Relaxed structures from a DFT study of an N vacancy near the interface of Si2N2O on Si(001)

They can include metastable forms and reference structures, such as a clean host or a free molecule. Learned potentials proposed many of the starting structures, and made any amorphous part.

A periodic cell (H8N49O25Si161, charge -1), relaxed in r2SCAN:
243
Lattice="11.5491 0 0 0 11.5491 0 -0.0578 0.2343 28.0609" pbc="T T T"
O 7.333 7.486 0.085
N 11.333 0.272 0.179
N 3.537 3.416 0.253
Si 6.522 11.489 0.692
Si 5.169 3.688 0.84
Si 1.402 0.332 0.895
Si 5.877 7.625 0.866
Si 1.35 7.731 0.918
Si 9.707 0.108 1.007
Si 10.478 7.768 1.031
Si 1.95 3.993 1.099
Si 10.601 3.923 1.301
Si 1.901 9.786 2.029
Si 5.822 1.822 2.11
Si 5.962 9.637 2.105
Si 5.607 5.684 2.153
Si 9.697 5.868 2.209
Si 9.627 2.042 2.313
Si 9.776 9.665 2.255
Si 1.747 2.063 2.421
Si 1.873 5.934 2.365
Si 7.655 5.823 3.444
Si 3.901 9.742 3.382
Si 3.854 1.884 3.502
Si 7.663 2.009 3.569
Si 3.826 5.902 3.638
Si 7.799 9.619 3.57
Si 0.113 9.749 3.635
Si 11.51 5.871 3.715
Si 11.448 1.993 3.791
Si 7.727 0.047 4.899
Si 3.855 3.872 4.858
Si 7.688 3.947 4.894
Si 7.693 7.704 4.921
Si 3.88 7.864 4.899
Si 3.865 11.572 4.902
Si 11.511 3.949 5.045
Si 0.028 7.82 5.016
Si 0.03 0.053 5.065
Si 5.76 3.937 6.245
Si 5.794 0.052 6.262
Si 1.955 3.892 6.274
Si 9.569 3.936 6.328
Si 1.977 7.805 6.318
Si 5.78 7.804 6.3
Si 9.609 7.77 6.323
Si 1.983 11.597 6.337
Si 9.605 11.596 6.334
Si 5.778 2.009 7.607
Si 1.964 5.824 7.62
Si 5.752 5.84 7.635
Si 1.95 1.997 7.659
Si 9.598 1.999 7.663
Si 9.605 5.84 7.688
Si 1.956 9.698 7.708
Si 5.78 9.72 7.674
Si 9.583 9.689 7.702
Si -0.001 2.001 8.994
Si 3.87 2.024 9.003
Si 7.673 2.008 9.012
Si 0.028 5.802 8.982
Si 3.845 5.817 9.022
Si 7.667 5.833 9.026
Si 0.001 9.692 9.026
Si 3.872 9.72 9.063
Si 7.67 9.725 9.07
Si 0.018 7.722 10.324
Si 3.849 7.749 10.348
Si -0.004 0.097 10.366
Si 3.858 0.137 10.388
Si 7.667 0.126 10.414
Si 0.009 3.9 10.397
Si 3.836 3.906 10.424
Si 7.675 3.903 10.413
Si 7.66 7.762 10.362
Si 9.627 7.727 11.638
Si 9.625 0.109 11.727
Si 1.923 0.17 11.729
Si 5.741 7.72 11.72
Si 1.93 7.76 11.696
Si 5.744 0.138 11.79
Si 1.906 3.9 11.816
Si 5.75 3.882 11.799
Si 9.624 3.894 11.763
Si 9.631 9.657 12.945
Si 1.912 9.745 12.954
Si 5.705 9.678 12.988
Si 5.762 5.813 13.125
Si 1.929 5.874 13.117
Si 9.583 5.859 13.06
Si 9.664 1.984 13.18
Si 1.896 2.001 13.266
Si 5.732 2.018 13.268
Si 7.675 9.542 14.205
Si 3.779 9.701 14.336
Si 0.003 9.828 14.278
Si 11.498 5.993 14.39
Si 7.745 1.941 14.535
Si 3.858 5.805 14.509
Si 7.69 5.774 14.478
Si -0.028 2.043 14.694
Si 3.794 1.992 14.712
Si 7.66 11.366 15.592
Si 3.778 7.808 15.717
Si 7.6 7.751 15.734
Si -0.023 8.001 15.665
Si 0 4.193 15.85
Si 7.827 3.887 15.914
Si 3.798 11.445 15.907
Si 11.436 11.496 15.94
Si 3.806 4.011 16.085
Si 9.554 8.224 16.909
Si 5.845 10.694 16.892
Si 1.853 7.872 17.075
Si 5.649 8.179 17.06
Si 5.891 3.676 17.223
Si 1.825 11.107 17.249
Si 9.361 11.119 17.166
Si 9.74 4.418 17.33
Si 1.798 4.65 17.32
O 9.27 1.013 17.993
N 1.682 6.311 18.021
N 1.902 9.45 17.974
N 9.096 9.592 18.056
N 6.069 2.198 18.258
H 10.088 3.355 18.298
O 5.311 7.272 18.43
O 1.494 3.507 18.478
Si 9.759 6.583 18.462
N 1.923 0.66 18.595
N 6.299 4.699 18.622
Si 6.14 0.498 18.721
N 8.249 7.155 19.09
Si 1.719 2.205 19.405
Si 5.491 5.982 19.423
Si 8.832 1.459 19.478
Si 6.628 3.267 19.501
Si 8.288 8.85 19.48
N 11.009 7.052 19.638
N 4.842 11.21 19.597
Si 3.302 0.343 19.71
Si 1.103 6.561 19.672
Si 1.641 9.459 19.676
N 7.481 0.479 19.87
H 7.904 6.674 19.916
O 6.803 9.386 19.93
N 3.363 2.051 19.955
N 8.226 3.017 19.959
N 4.096 5.142 19.993
O 0.06 9.66 20.012
N 2.091 7.916 20.332
O 10.107 1.162 20.431
N 2.498 10.631 20.603
Si 4.103 3.414 20.657
Si 10.835 8.408 20.715
Si 5.496 10.012 20.746
O 5.696 3.126 20.839
N 1.32 5.309 20.759
O 6.259 6.482 20.829
N 0.79 2.483 20.91
N 9.215 8.788 20.946
Si 2.975 5.473 21.232
N 4.707 8.593 21.427
Si 7.473 0.339 21.589
Si 10.83 2.065 21.573
Si 8.418 3.266 21.676
O 10.03 3.496 21.76
Si 1.316 3.895 21.761
Si 3.053 8.132 21.808
N 3.033 3.877 21.859
N 6.006 11.138 21.984
H 7.68 4.442 22.115
Si 5.889 7.459 22.106
O -0.025 8.205 22.175
Si 2.393 10.777 22.279
N 8.696 10.981 22.329
N 8.019 1.774 22.483
N 3.014 6.581 22.508
Si 8.672 9.3 22.486
N 7.15 8.487 22.746
O 3.587 11.731 22.701
O 1.044 11.415 22.842
N 2.574 9.261 22.993
Si 5.103 0.325 23.213
N 10.73 1.426 23.192
Si 9.123 0.718 23.402
N 5.135 2.038 23.36
H 6.015 2.532 23.416
N 0.756 4.241 23.391
N 5.338 6.404 23.451
H 6.762 8.836 23.624
Si 11.085 8.07 23.733
O 7.885 6.055 23.842
Si 0.783 1.09 23.88
N 2.168 2.124 23.927
N 10.488 6.502 23.892
N 9.736 9.137 23.91
Si 3.736 5.975 23.983
Si 3.838 2.608 24.285
N 3.446 4.316 24.42
Si 11.261 5.086 24.371
Si 1.838 3.681 24.647
Si 6.471 5.978 24.604
Si 2.161 9.357 24.652
Si 9.165 5.943 24.777
N 0.855 8.202 24.84
N 5.361 11.341 24.808
N 8.531 11.56 24.898
N 9.816 4.361 24.971
H 1.732 10.691 24.954
H 5.147 10.398 25.105
O 6.413 4.475 25.205
Si 9.224 10.038 25.289
O 0.499 0.739 25.436
N 3.19 6.789 25.4
N 0.665 5.498 25.785
O 6.4 7.132 25.759
O 3.414 9.298 25.753
N 4.102 2.074 25.941
Si 1.491 6.958 25.862
Si 5.379 0.959 26.07
N 6.845 1.898 26.092
O 8.094 9.175 26.095
O 8.856 6.636 26.221
N 1.573 3.2 26.296
O 10.396 10.529 26.314
Si 8.235 0.944 26.374
N 9.717 1.791 26.388
Si 9.479 3.507 26.444
Si 7.059 3.571 26.436
Si 10.94 0.541 26.567
Si 7.677 7.701 26.594
Si 3.517 7.936 26.66
Si 2.927 2.465 27.124
Si 0.685 4.378 27.17
N 1.955 7.641 27.385
O 5.428 11.66 27.467
N 10.586 4.126 27.599
O 6.227 4.117 27.709
O 4.685 8.019 27.738
H 9.991 8.107 27.68
O 2.411 1.039 27.783
N 8.125 0.281 28.024

A periodic cell (H8N49O25Si161, net moment 1 μB), relaxed in r2SCAN:
243
Lattice="11.5491 0 0 0 11.5491 0 -0.0578 0.2343 28.0609" pbc="T T T"
O 7.342 7.486 0.088
N 11.324 0.268 0.17
N 3.567 3.44 0.234
Si 6.515 11.48 0.681
Si 5.207 3.697 0.843
Si 1.39 0.351 0.888
Si 5.883 7.63 0.859
Si 1.372 7.764 0.913
Si 9.7 0.076 0.982
Si 10.501 7.786 1.008
Si 2.07 4.033 1.065
Si 10.227 3.901 1.239
Si 1.91 9.813 2.03
Si 5.809 1.814 2.103
Si 5.96 9.638 2.1
Si 5.626 5.693 2.154
Si 9.719 5.917 2.228
Si 9.593 1.972 2.347
Si 9.774 9.658 2.256
Si 1.717 2.102 2.396
Si 1.928 5.967 2.353
Si 3.906 9.752 3.381
Si 3.831 1.911 3.492
Si 7.664 5.817 3.456
Si 7.628 2.002 3.592
Si 7.795 9.617 3.566
Si 0.118 9.753 3.625
Si 0.003 5.846 3.707
Si 3.855 5.91 3.655
Si 11.443 2.01 3.795
Si 3.855 3.88 4.866
Si 7.691 3.944 4.906
Si 7.705 7.708 4.922
Si 3.891 7.878 4.902
Si 3.852 11.587 4.891
Si 7.721 11.585 4.907
Si 0.046 7.815 4.994
Si 0.024 0.055 5.057
Si 11.51 3.95 5.067
Si 1.977 0.054 6.333
Si 5.782 0.059 6.259
Si 1.96 3.893 6.285
Si 5.76 3.938 6.253
Si 9.566 3.937 6.342
Si 1.984 7.803 6.315
Si 5.788 7.803 6.301
Si 9.627 7.763 6.313
Si 9.605 11.599 6.334
Si 5.78 2.01 7.611
Si 1.965 5.827 7.625
Si 5.753 5.843 7.64
Si 1.95 1.996 7.665
Si 9.6 1.997 7.669
Si 9.607 5.844 7.694
Si 1.953 9.7 7.702
Si 5.782 9.724 7.669
Si 9.595 9.686 7.695
Si 0 2.001 8.999
Si 3.872 2.024 9.006
Si 7.674 2.008 9.016
Si 0.03 5.802 8.986
Si 3.846 5.818 9.025
Si 7.668 5.835 9.029
Si 0.004 9.692 9.027
Si 3.872 9.72 9.056
Si 7.676 9.725 9.061
Si 0.02 7.723 10.326
Si 3.849 7.751 10.348
Si -0.001 0.096 10.368
Si 3.861 0.135 10.386
Si 7.673 0.123 10.413
Si 0.01 3.9 10.4
Si 3.837 3.906 10.426
Si 7.676 3.904 10.415
Si 7.66 7.765 10.361
Si 9.627 7.728 11.638
Si 9.628 0.108 11.729
Si 1.927 0.168 11.729
Si 5.741 7.722 11.72
Si 1.931 7.76 11.698
Si 5.747 0.135 11.787
Si 1.908 3.9 11.818
Si 5.752 3.883 11.799
Si 9.625 3.894 11.764
Si 9.633 9.656 12.946
Si 1.913 9.744 12.955
Si 5.706 9.678 12.99
Si 5.762 5.814 13.124
Si 1.93 5.873 13.117
Si 9.583 5.86 13.059
Si 9.665 1.983 13.18
Si 1.898 2 13.265
Si 5.734 2.016 13.266
Si 7.676 9.541 14.205
Si 3.78 9.701 14.338
Si 0.005 9.828 14.278
Si 11.498 5.993 14.389
Si 7.745 1.94 14.534
Si 3.859 5.804 14.509
Si 7.689 5.773 14.477
Si -0.027 2.042 14.692
Si 3.796 1.99 14.71
Si 7.661 11.366 15.591
Si 7.6 7.749 15.733
Si 3.778 7.807 15.717
Si -0.022 7.999 15.664
Si -0.001 4.191 15.848
Si 7.825 3.886 15.913
Si 3.798 11.445 15.907
Si 11.435 11.496 15.939
Si 3.806 4.009 16.084
Si 9.555 8.223 16.906
Si 5.845 10.693 16.89
Si 1.853 7.871 17.074
Si 5.649 8.178 17.06
Si 5.89 3.676 17.222
Si 1.823 11.109 17.248
Si 9.361 11.118 17.166
Si 9.739 4.415 17.328
Si 1.796 4.648 17.32
O 9.272 1.012 17.993
N 1.683 6.309 18.021
N 1.9 9.45 17.972
N 9.096 9.59 18.054
N 6.069 2.198 18.258
H 10.085 3.351 18.295
O 5.31 7.272 18.431
O 1.488 3.509 18.483
Si 9.758 6.58 18.458
N 1.921 0.662 18.595
N 6.296 4.698 18.623
Si 6.14 0.498 18.717
N 8.247 7.152 19.086
Si 1.716 2.207 19.408
Si 5.49 5.982 19.422
Si 8.832 1.46 19.476
Si 6.626 3.267 19.501
Si 8.287 8.846 19.475
N 11.007 7.048 19.635
N 4.841 11.211 19.595
Si 3.301 0.344 19.706
Si 1.101 6.56 19.669
Si 1.639 9.458 19.674
N 7.481 0.479 19.867
H 7.904 6.671 19.913
O 6.802 9.384 19.926
N 3.359 2.052 19.959
N 8.225 3.017 19.961
N 4.093 5.142 19.994
O 0.059 9.659 20.014
N 2.09 7.915 20.33
O 10.106 1.164 20.433
N 2.497 10.632 20.599
Si 4.101 3.415 20.657
Si 10.834 8.403 20.711
Si 5.494 10.009 20.738
O 5.694 3.125 20.841
N 1.317 5.311 20.764
O 6.257 6.478 20.831
N 0.789 2.486 20.921
N 9.213 8.781 20.942
Si 2.974 5.474 21.233
N 4.705 8.592 21.425
Si 7.472 0.336 21.583
Si 10.828 2.067 21.575
Si 8.416 3.265 21.676
O 10.028 3.496 21.771
Si 1.314 3.902 21.767
Si 3.052 8.132 21.802
N 3.032 3.879 21.865
N 6.006 11.133 21.98
H 7.675 4.437 22.119
Si 5.886 7.459 22.102
O -0.025 8.197 22.172
Si 2.393 10.776 22.273
N 8.694 10.977 22.324
N 8.017 1.77 22.483
N 3.01 6.582 22.51
Si 8.669 9.295 22.479
N 7.147 8.485 22.746
O 3.583 11.734 22.703
O 1.043 11.408 22.846
N 2.574 9.261 22.988
Si 5.102 0.319 23.206
N 10.728 1.423 23.196
Si 9.12 0.712 23.394
N 5.142 2.03 23.362
H 6.019 2.531 23.384
N 0.767 4.257 23.413
N 5.333 6.405 23.454
H 6.746 8.858 23.608
Si 11.087 8.071 23.729
O 7.884 6.05 23.846
Si 0.78 1.084 23.877
N 2.17 2.117 23.939
N 10.491 6.503 23.903
N 9.735 9.132 23.904
Si 3.732 5.974 23.98
Si 3.846 2.608 24.276
N 3.451 4.311 24.426
Si 11.27 5.097 24.396
Si 1.847 3.668 24.644
Si 6.466 5.975 24.601
Si 2.168 9.357 24.644
Si 9.165 5.942 24.777
N 0.856 8.207 24.84
N 5.353 11.334 24.804
N 8.526 11.548 24.891
N 9.822 4.358 24.972
H 1.746 10.691 24.963
H 5.123 10.393 25.1
O 6.406 4.468 25.201
Si 9.22 10.027 25.279
O 0.507 0.742 25.441
N 3.177 6.772 25.408
O 3.432 9.287 25.736
N 0.614 5.533 25.848
O 6.395 7.12 25.767
N 4.103 2.077 25.94
Si 1.48 6.971 25.874
Si 5.372 0.95 26.061
N 6.839 1.887 26.091
O 8.097 9.165 26.096
O 8.852 6.622 26.229
N 1.568 3.23 26.311
O 10.393 10.519 26.309
Si 8.227 0.928 26.359
N 9.712 1.775 26.377
Si 9.469 3.483 26.413
Si 7.058 3.559 26.418
Si 10.937 0.529 26.553
Si 7.675 7.692 26.591
Si 3.527 7.931 26.649
Si 2.928 2.472 27.109
Si 0.664 4.39 27.2
N 1.965 7.66 27.388
O 5.418 11.655 27.464
N 10.561 4.091 27.616
O 6.257 4.116 27.71
O 4.69 8.01 27.735
H 10.005 8.091 27.66
O 2.41 1.062 27.79
N 8.119 0.269 28.015

A periodic cell (H8N49O25Si161, charge +1), relaxed in r2SCAN:
243
Lattice="11.5491 0 0 0 11.5491 0 -0.0578 0.2343 28.0609" pbc="T T T"
O 7.344 7.57 0.124
N 11.428 0.244 0.163
N 3.689 3.495 0.433
Si 6.602 11.457 0.676
Si 9.656 3.866 0.832
Si 1.49 0.372 0.892
Si 5.884 7.697 0.89
Si 1.39 7.794 0.931
Si 9.778 0.108 0.984
Si 5.333 3.755 0.978
Si 10.517 7.804 1.004
Si 2.222 4.107 1.205
Si 1.957 9.836 2.043
Si 5.88 1.798 2.118
Si 9.705 5.866 2.114
Si 5.997 9.674 2.146
Si 5.686 5.766 2.208
Si 9.621 2.026 2.313
Si 9.807 9.68 2.251
Si 1.764 2.124 2.415
Si 1.977 6.042 2.417
Si 3.936 9.771 3.408
Si 3.881 1.919 3.499
Si 7.724 5.834 3.469
Si 7.688 1.967 3.607
Si 11.536 5.801 3.643
Si 7.843 9.623 3.585
Si 0.144 9.763 3.618
Si 3.903 5.936 3.704
Si 11.461 2.042 3.769
Si 3.873 0.055 4.907
Si 3.886 3.885 4.878
Si 7.716 3.934 4.895
Si 7.747 7.714 4.935
Si 0.039 7.791 4.941
Si 3.926 7.902 4.933
Si 7.751 11.575 4.935
Si 0.028 0.075 5.032
Si 11.529 3.954 5.068
Si 1.977 0.07 6.321
Si 5.802 0.061 6.271
Si 1.979 3.898 6.283
Si 5.791 3.939 6.256
Si 9.582 3.937 6.34
Si 1.979 7.792 6.287
Si 5.824 7.81 6.314
Si 9.658 7.763 6.319
Si 9.632 11.6 6.347
Si 5.795 2.011 7.616
Si 1.976 5.83 7.621
Si 5.772 5.844 7.642
Si 1.957 2.001 7.664
Si 9.614 2 7.674
Si 9.622 5.842 7.694
Si 1.944 9.698 7.674
Si 5.801 9.727 7.678
Si 9.618 9.685 7.702
Si 0.01 2.003 9.002
Si 3.879 2.022 9.002
Si 7.686 2.007 9.019
Si 0.042 5.799 8.986
Si 3.857 5.818 9.02
Si 7.681 5.835 9.031
Si 0.018 9.691 9.031
Si 3.868 9.713 9.035
Si 7.692 9.726 9.064
Si 0.025 7.72 10.325
Si 3.848 7.751 10.339
Si 0.004 0.095 10.367
Si 3.859 0.126 10.374
Si 7.679 0.121 10.414
Si 0.014 3.899 10.402
Si 3.839 3.904 10.421
Si 7.679 3.902 10.414
Si 7.662 7.764 10.361
Si 9.628 7.726 11.632
Si 9.631 0.103 11.727
Si 1.929 0.162 11.725
Si 5.737 7.721 11.714
Si 1.934 7.755 11.695
Si 5.744 0.125 11.779
Si 1.91 3.896 11.815
Si 5.75 3.878 11.795
Si 9.625 3.89 11.761
Si 9.626 9.65 12.943
Si 9.575 5.857 13.049
Si 1.908 9.739 12.953
Si 5.699 9.672 12.991
Si 5.752 5.811 13.119
Si 1.926 5.869 13.113
Si 9.659 1.978 13.173
Si 1.893 1.993 13.259
Si 5.725 2.007 13.257
Si 7.67 9.535 14.205
Si 3.77 9.694 14.338
Si -0.005 9.813 14.273
Si 11.488 5.985 14.374
Si 7.736 1.931 14.525
Si 3.849 5.797 14.507
Si 7.681 5.776 14.466
Si 3.786 1.977 14.705
Si 11.513 2.031 14.681
Si 7.646 11.361 15.591
Si 7.592 7.744 15.736
Si 3.765 7.798 15.715
Si 11.507 7.982 15.659
Si -0.027 4.181 15.827
Si 7.813 3.884 15.891
Si 3.777 11.438 15.913
Si 11.409 11.485 15.925
Si 3.783 3.994 16.076
Si 9.544 8.212 16.918
Si 5.83 10.691 16.891
Si 1.832 7.85 17.062
Si 5.635 8.184 17.052
Si 5.876 3.678 17.193
Si 1.783 11.089 17.234
Si 9.343 11.108 17.166
Si 9.718 4.405 17.314
Si 1.76 4.63 17.299
O 9.26 0.998 18.003
N 1.667 6.283 18.022
N 1.859 9.429 17.965
N 9.085 9.583 18.066
N 6.074 2.203 18.242
H 10.064 3.337 18.277
O 5.29 7.287 18.437
O 1.422 3.51 18.484
Si 9.737 6.559 18.462
N 1.861 0.646 18.59
N 6.275 4.707 18.607
Si 6.132 0.502 18.714
N 8.236 7.145 19.114
Si 1.658 2.195 19.382
Si 5.485 5.996 19.407
Si 8.821 1.45 19.481
Si 6.646 3.276 19.467
Si 8.285 8.847 19.49
N 4.825 11.232 19.604
Si 3.267 0.328 19.67
Si 1.098 6.529 19.664
N 10.996 6.981 19.661
Si 1.613 9.423 19.661
N 7.46 0.488 19.884
N 3.321 2.059 19.884
N 8.229 3.019 19.962
N 4.057 5.144 19.974
H 7.913 6.67 19.951
O 6.806 9.398 19.97
O 0.049 9.595 20.064
N 2.092 7.883 20.325
O 10.098 1.159 20.438
Si 4.103 3.427 20.47
N 2.47 10.609 20.567
Si 10.819 8.333 20.742
O 5.666 3.14 20.783
N 1.358 5.272 20.783
O 6.207 6.471 20.839
Si 5.486 10.038 20.752
N 0.78 2.484 20.946
N 9.214 8.771 20.957
Si 2.99 5.484 21.257
N 4.708 8.615 21.432
Si 7.452 0.34 21.602
Si 10.805 2.055 21.587
Si 8.407 3.269 21.678
O 10.023 3.499 21.783
Si 1.227 3.913 21.807
Si 3.055 8.157 21.785
N 3.079 3.798 21.855
N 5.974 11.161 22.011
H 7.66 4.445 22.104
Si 5.893 7.481 22.11
O 11.491 8.051 22.199
Si 2.359 10.791 22.235
N 8.674 10.976 22.343
N 8.005 1.778 22.49
N 3.031 6.601 22.504
Si 8.681 9.291 22.492
O 3.528 0.277 22.556
N 7.186 8.436 22.776
O 1.033 11.441 22.835
N 2.556 9.287 22.975
Si 5.013 0.411 23.164
N 10.71 1.427 23.207
N 5.06 2.128 23.253
H 5.938 2.627 23.286
Si 3.603 2.959 23.331
Si 9.102 0.715 23.412
N 0.777 4.237 23.487
N 5.35 6.47 23.474
H 6.85 8.689 23.706
Si 11.057 7.986 23.764
Si 0.775 1.122 23.86
N 2.179 2.166 23.904
N 9.755 9.118 23.905
O 7.873 5.867 24.006
Si 3.75 6.055 23.991
N 10.458 6.43 24.04
N 3.449 4.378 24.317
Si 11.277 5.036 24.518
Si 2.115 9.342 24.633
Si 6.416 5.956 24.661
Si 1.942 3.678 24.789
N 0.871 8.126 24.827
N 5.156 11.425 24.77
N 8.548 11.561 24.918
Si 9.153 5.866 24.953
H 4.963 10.461 25.016
H 1.598 10.637 24.957
N 9.845 4.322 25.224
O 6.096 4.455 25.172
Si 9.255 10.035 25.284
O 0.588 0.822 25.442
N 3.232 6.788 25.447
O 3.388 9.315 25.718
O 6.41 7.108 25.818
N 0.754 5.443 25.886
Si 1.527 6.943 25.898
N 6.904 1.901 26.013
Si 5.455 0.888 26.092
O 8.13 9.166 26.094
N 4.527 2.312 26.345
Si 5.961 3.308 26.309
O 8.858 6.631 26.35
O 10.481 10.518 26.253
Si 8.289 0.995 26.369
N 9.807 1.755 26.393
N 1.828 3.231 26.428
Si 11.024 0.512 26.555
Si 7.683 7.715 26.638
Si 9.753 3.434 26.697
Si 3.535 7.988 26.671
Si 3.144 2.526 27.295
Si 0.936 4.391 27.328
N 1.981 7.671 27.401
O 5.584 11.483 27.405
H 10.069 8.17 27.646
O 6.195 4.134 27.676
O 2.591 1.067 27.84
N 10.966 3.905 27.804
O 4.698 8.094 27.752
N 8.194 0.307 28.013

A periodic cell (H8N49O25Si161, net moment 1 μB), relaxed in r2SCAN:
243
Lattice="11.5491 0 0 0 11.5491 0 -0.0578 0.2343 28.0609" pbc="T T T"
O 7.346 7.485 0.088
N 11.321 0.27 0.171
N 3.568 3.443 0.238
Si 6.517 11.482 0.682
Si 5.215 3.702 0.834
Si 1.386 0.355 0.889
Si 5.888 7.629 0.861
Si 1.373 7.77 0.917
Si 9.697 0.085 0.986
Si 10.5 7.787 1.011
Si 9.741 3.919 1.068
Si 2.089 4.041 1.069
Si 1.913 9.818 2.03
Si 5.822 1.822 2.099
Si 5.964 9.639 2.1
Si 5.646 5.692 2.155
Si 9.74 5.908 2.232
Si 9.602 1.989 2.347
Si 9.775 9.663 2.255
Si 1.724 2.106 2.396
Si 1.954 5.975 2.353
Si 3.91 9.755 3.381
Si 3.841 1.918 3.488
Si 7.683 5.818 3.462
Si 7.638 1.998 3.597
Si 7.798 9.617 3.568
Si 0.12 9.755 3.622
Si 0.026 5.829 3.701
Si 3.876 5.91 3.658
Si 11.45 2.023 3.79
Si 3.856 0.042 4.888
Si 3.862 3.881 4.869
Si 7.697 3.942 4.908
Si 7.712 7.71 4.924
Si 3.898 7.88 4.902
Si 7.722 11.584 4.911
Si 0.024 0.062 5.048
Si 0.052 7.808 4.98
Si 11.518 3.949 5.077
Si 1.978 0.058 6.328
Si 5.783 0.06 6.261
Si 1.969 3.893 6.29
Si 5.767 3.938 6.257
Si 9.57 3.938 6.346
Si 1.987 7.801 6.309
Si 5.794 7.804 6.302
Si 9.636 7.761 6.31
Si 9.61 11.601 6.333
Si 5.784 2.01 7.614
Si 1.97 5.828 7.627
Si 5.757 5.844 7.642
Si 1.956 1.995 7.667
Si 9.605 1.997 7.672
Si 9.612 5.845 7.696
Si 1.955 9.701 7.696
Si 5.786 9.725 7.671
Si 9.604 9.686 7.693
Si 0.005 2.002 9.001
Si 3.876 2.023 9.009
Si 7.679 2.008 9.018
Si 0.035 5.803 8.988
Si 3.85 5.819 9.028
Si 7.672 5.837 9.031
Si 0.011 9.693 9.028
Si 3.873 9.72 9.054
Si 7.683 9.725 9.059
Si 0.024 7.724 10.328
Si 3.851 7.753 10.349
Si 0.004 0.096 10.37
Si 3.864 0.133 10.387
Si 7.678 0.122 10.414
Si 0.014 3.9 10.403
Si 3.84 3.906 10.428
Si 7.68 3.905 10.416
Si 7.663 7.767 10.363
Si 9.631 7.73 11.64
Si 9.632 0.108 11.731
Si 1.931 0.168 11.731
Si 5.744 7.724 11.721
Si 1.934 7.761 11.701
Si 5.751 0.134 11.788
Si 1.911 3.9 11.82
Si 5.755 3.883 11.801
Si 9.629 3.895 11.766
Si 9.636 9.657 12.95
Si 1.916 9.745 12.958
Si 5.708 9.678 12.993
Si 5.764 5.815 13.126
Si 1.933 5.874 13.12
Si 9.586 5.861 13.062
Si 9.668 1.984 13.182
Si 1.901 2 13.268
Si 5.737 2.016 13.267
Si 7.679 9.542 14.209
Si 3.782 9.702 14.341
Si 0.008 9.829 14.282
Si 11.501 5.993 14.392
Si 7.748 1.941 14.537
Si 3.861 5.805 14.512
Si 7.692 5.775 14.479
Si -0.024 2.042 14.695
Si 3.799 1.991 14.713
Si 7.663 11.367 15.595
Si 3.78 7.807 15.72
Si 7.601 7.75 15.736
Si -0.02 8 15.668
Si 7.827 3.887 15.915
Si 0.001 4.191 15.852
Si 3.8 11.446 15.911
Si 11.437 11.497 15.943
Si 3.808 4.009 16.087
Si 9.557 8.224 16.91
Si 5.847 10.693 16.893
Si 1.855 7.871 17.078
Si 5.65 8.179 17.064
Si 5.892 3.676 17.226
Si 9.363 11.119 17.17
Si 9.74 4.416 17.33
Si 1.798 4.648 17.325
Si 1.825 11.111 17.252
O 9.274 1.012 17.998
N 1.684 6.309 18.025
N 1.902 9.451 17.975
N 9.097 9.59 18.057
N 6.07 2.198 18.262
H 10.086 3.351 18.296
O 5.311 7.272 18.434
O 1.49 3.51 18.488
Si 9.759 6.58 18.461
N 1.922 0.664 18.599
N 6.297 4.699 18.627
Si 6.141 0.499 18.721
N 8.248 7.152 19.087
Si 1.717 2.208 19.414
Si 5.491 5.982 19.426
Si 8.834 1.461 19.481
Si 6.627 3.267 19.506
Si 8.288 8.847 19.478
N 11.008 7.047 19.639
N 4.842 11.212 19.598
Si 3.302 0.345 19.711
Si 1.102 6.559 19.674
Si 1.64 9.458 19.677
N 7.482 0.48 19.87
H 7.904 6.671 19.914
O 6.802 9.386 19.927
N 3.361 2.053 19.965
N 8.227 3.018 19.966
N 4.095 5.143 20
O 0.059 9.659 20.014
N 2.09 7.915 20.334
O 10.108 1.166 20.438
N 2.497 10.632 20.603
Si 4.102 3.416 20.663
Si 10.835 8.404 20.714
Si 5.495 10.01 20.741
O 5.696 3.126 20.846
N 1.319 5.311 20.77
O 6.259 6.481 20.834
N 0.792 2.487 20.929
N 9.214 8.78 20.945
Si 2.976 5.475 21.238
N 4.704 8.593 21.426
Si 7.472 0.337 21.586
Si 10.829 2.068 21.58
Si 8.417 3.266 21.682
O 10.029 3.496 21.776
Si 1.317 3.904 21.776
Si 3.051 8.133 21.806
N 3.035 3.88 21.872
N 6.005 11.134 21.984
H 7.677 4.439 22.124
Si 5.885 7.462 22.104
O -0.022 8.202 22.175
Si 2.392 10.777 22.277
N 8.695 10.977 22.324
N 8.017 1.77 22.487
N 3.008 6.584 22.515
Si 8.669 9.295 22.48
O 3.581 0.19 22.701
N 7.143 8.492 22.745
O 1.043 11.408 22.852
N 2.576 9.263 22.992
Si 5.099 0.32 23.21
N 10.728 1.422 23.201
Si 9.119 0.71 23.398
N 5.14 2.032 23.367
H 6.018 2.533 23.392
N 0.772 4.263 23.424
N 5.33 6.409 23.455
H 6.735 8.879 23.598
Si 11.089 8.073 23.732
O 7.885 6.063 23.84
Si 0.779 1.083 23.884
N 2.167 2.119 23.95
N 10.496 6.505 23.904
N 9.735 9.132 23.905
Si 3.729 5.974 23.985
Si 3.844 2.61 24.28
N 3.45 4.312 24.435
Si 11.273 5.101 24.405
Si 6.468 5.971 24.594
Si 2.171 9.355 24.649
Si 1.845 3.669 24.658
Si 9.165 5.943 24.771
N 0.858 8.208 24.845
N 5.344 11.333 24.808
N 8.519 11.541 24.891
N 9.82 4.357 24.958
H 1.754 10.69 24.97
H 5.107 10.393 25.102
O 6.414 4.456 25.171
Si 9.216 10.023 25.28
O 0.508 0.738 25.446
N 3.172 6.769 25.415
O 3.438 9.281 25.738
O 6.394 7.103 25.773
N 4.099 2.078 25.946
N 0.6 5.536 25.87
Si 1.475 6.97 25.883
Si 5.366 0.948 26.066
N 6.835 1.882 26.091
O 8.093 9.157 26.093
O 8.854 6.616 26.227
N 1.559 3.237 26.327
O 10.389 10.517 26.311
Si 8.224 0.924 26.357
N 9.709 1.769 26.365
Si 9.467 3.477 26.393
Si 7.055 3.557 26.402
Si 10.933 0.526 26.554
Si 7.675 7.684 26.591
Si 3.527 7.928 26.653
Si 2.924 2.474 27.113
Si 0.645 4.389 27.227
N 1.965 7.664 27.393
O 5.415 11.655 27.469
N 10.542 4.081 27.622
O 6.223 4.126 27.669
O 4.69 8.005 27.741
H 10.009 8.089 27.662
O 2.409 1.063 27.793
N 8.12 0.27 28.016
